Relaxed structures from a DFT study of Al on Ge's site at the intrinsic stacking fault on (111) in Ge (Fd-3m)

They can include metastable forms, forms that only their symmetry keeps from distorting, and reference structures, such as a clean host or a free molecule. Many lattices were held, and may come from another functional. Learned potentials proposed many of the starting structures, and made any amorphous part.

A periodic cell with the fault and a point defect at one site (1 Al and 191 Ge atoms), relaxed in r2SCAN:
192
Lattice="12.0491 -6.9566 0 0 13.9131 0 0 0 26.2725" pbc="T T T"
Ge 6.025 -3.478 2.436
Ge 10.049 -3.484 2.43
Ge 0 0.001 2.433
Ge 4.007 -0.002 2.43
Ge 8.033 0.001 2.437
Ge 2.001 3.472 2.43
Ge 6.024 3.479 2.436
Ge 10.043 3.489 2.431
Ge 0 6.958 2.436
Ge 4.016 6.957 2.437
Ge 8.042 6.954 2.43
Ge 2.006 10.445 2.43
Ge 8.036 -4.639 3.252
Ge 1.994 -1.151 3.272
Ge 6.019 -1.156 3.253
Ge 10.042 -1.165 3.253
Ge 0 2.303 3.272
Ge 4.013 2.318 3.252
Ge 8.038 2.323 3.253
Ge 2.008 5.792 3.253
Ge 6.03 5.8 3.253
Ge 10.055 5.806 3.272
Ge 0 9.28 3.252
Ge 4.011 9.28 3.253
Ge 8.034 -4.638 5.711
Ge 2.017 -1.164 5.722
Ge 6.024 -1.16 5.713
Ge 10.042 -1.158 5.713
Ge 0 2.33 5.722
Ge 4.015 2.319 5.711
Ge 8.032 2.32 5.713
Ge 2.007 5.798 5.713
Ge 6.024 5.797 5.713
Ge 10.031 5.793 5.722
Ge 0 9.278 5.711
Ge 4.017 9.277 5.713
Ge 10.042 -5.797 6.535
Ge 4.021 -2.321 6.544
Ge 8.033 -2.318 6.533
Ge 2.007 1.159 6.535
Ge 6.023 1.16 6.533
Ge 10.041 1.161 6.533
Ge 0 4.644 6.544
Ge 4.015 4.638 6.533
Ge 8.028 4.636 6.544
Ge 2.008 8.118 6.533
Ge 6.025 8.117 6.533
Ge 0 11.597 6.535
Ge 10.04 -5.796 8.99
Ge 4.02 -2.32 8.997
Ge 8.033 -2.318 8.989
Ge 2.008 1.161 8.99
Ge 6.024 1.16 8.99
Ge 10.04 1.161 8.99
Ge 0 4.644 8.997
Ge 4.015 4.639 8.99
Ge 8.028 4.636 8.997
Ge 2.008 8.118 8.989
Ge 6.025 8.116 8.989
Ge 0 11.594 8.99
Ge 6.028 -3.479 9.821
Ge 10.041 -3.477 9.818
Ge 0 0.001 9.817
Ge 4.016 0.001 9.818
Ge 8.032 0.001 9.817
Ge 2.008 3.48 9.818
Ge 6.021 3.477 9.821
Ge 10.04 3.479 9.818
Ge 0 6.961 9.821
Ge 4.016 6.958 9.817
Ge 8.032 6.957 9.818
Ge 2.008 10.436 9.818
Ge 6.026 -3.478 12.293
Ge 10.04 -3.478 12.291
Ge 0 0.001 12.29
Ge 4.016 0.001 12.29
Ge 8.032 0.001 12.29
Ge 2.008 3.479 12.291
Ge 6.022 3.478 12.294
Ge 10.041 3.479 12.291
Ge 0 6.959 12.294
Ge 4.016 6.957 12.29
Ge 8.032 6.958 12.291
Ge 2.007 10.435 12.29
Ge 10.041 -5.796 13.123
Ge 4.016 -2.318 13.12
Ge 8.033 -2.317 13.124
Ge 2.008 1.16 13.123
Ge 6.024 1.159 13.124
Ge 10.04 1.161 13.124
Ge 0 4.638 13.12
Ge 4.015 4.639 13.124
Ge 8.033 4.639 13.12
Ge 2.009 8.117 13.124
Ge 6.024 8.116 13.124
Ge 0 11.595 13.123
Ge 10.041 -5.797 15.596
Ge 4.014 -2.317 15.592
Ge 8.033 -2.318 15.597
Ge 2.008 1.16 15.596
Ge 6.025 1.16 15.597
Ge 10.041 1.16 15.597
Ge 0 4.636 15.592
Ge 4.016 4.639 15.597
Ge 8.035 4.64 15.592
Ge 2.008 8.117 15.597
Ge 6.024 8.116 15.597
Ge 0 11.595 15.596
Ge 6.021 -3.476 16.419
Ge 10.041 -3.478 16.423
Ge 0 0.001 16.425
Ge 4.016 0 16.423
Ge 8.032 0.001 16.424
Ge 2.007 3.479 16.423
Ge 6.027 3.481 16.419
Ge 10.041 3.48 16.423
Ge 0 6.954 16.419
Ge 4.016 6.957 16.424
Ge 8.033 6.957 16.423
Ge 2.008 10.436 16.423
Ge 6.02 -3.475 18.873
Ge 10.042 -3.48 18.878
Ge 0 0 18.881
Ge 4.015 0.001 18.878
Ge 8.033 0.001 18.88
Ge 2.008 3.477 18.878
Ge 6.03 3.482 18.873
Ge 10.043 3.48 18.879
Ge 0 6.951 18.873
Ge 4.016 6.957 18.88
Ge 8.035 6.957 18.878
Ge 2.007 10.437 18.878
Ge 8.026 -4.633 19.691
Ge 2.008 -1.159 19.707
Ge 6.023 -1.158 19.7
Ge 10.041 -1.161 19.7
Ge 0 2.318 19.707
Ge 4.023 2.323 19.691
Ge 8.035 2.32 19.7
Ge 2.009 5.795 19.7
Ge 6.026 5.799 19.7
Ge 10.042 5.798 19.707
Ge 0 9.268 19.691
Ge 4.014 9.277 19.7
Ge 8.029 -4.635 22.144
Ge 4.021 2.321 22.144
Ge 0 9.271 22.144
Ge 2 -1.154 22.165
Ge 6.022 -1.158 22.159
Ge 10.042 -1.162 22.159
Ge 0 2.31 22.165
Ge 8.036 2.321 22.159
Ge 2.008 5.794 22.159
Ge 6.028 5.799 22.159
Ge 10.049 5.802 22.165
Ge 4.014 9.278 22.159
Ge 10.024 -5.787 22.987
Ge 4.011 -2.315 22.981
Ge 8.03 -2.319 22.977
Ge 2.026 1.17 22.987
Ge 6.026 1.163 22.977
Ge 10.043 1.157 22.977
Ge 0 4.632 22.981
Ge 4.02 4.637 22.977
Ge 8.038 4.641 22.981
Ge 2.006 8.114 22.977
Ge 6.024 8.119 22.977
Ge 0 11.574 22.987
Ge 10.047 -5.8 25.434
Ge 4.006 -2.312 25.44
Ge 8.027 -2.312 25.437
Ge 2.003 1.157 25.435
Ge 6.034 1.162 25.437
Ge 10.038 1.151 25.437
Ge 0 4.626 25.441
Ge 4.023 4.645 25.437
Ge 8.044 4.644 25.441
Ge 2.011 8.108 25.437
Ge 6.016 8.118 25.437
Ge 0 11.601 25.435
Ge 6.018 -3.474 26.249
Ge 10.024 -3.486 26.24
Ge 4.017 0.02 26.24
Ge 2.025 3.47 26.24
Ge 6.032 3.483 26.249
Ge 10.057 3.468 26.24
Ge 0 6.949 26.249
Ge 8.032 6.976 26.24
Ge 1.992 10.425 26.24
Al 0 0 26.255
Ge 8.033 0 26.251
Ge 4.017 6.957 26.251
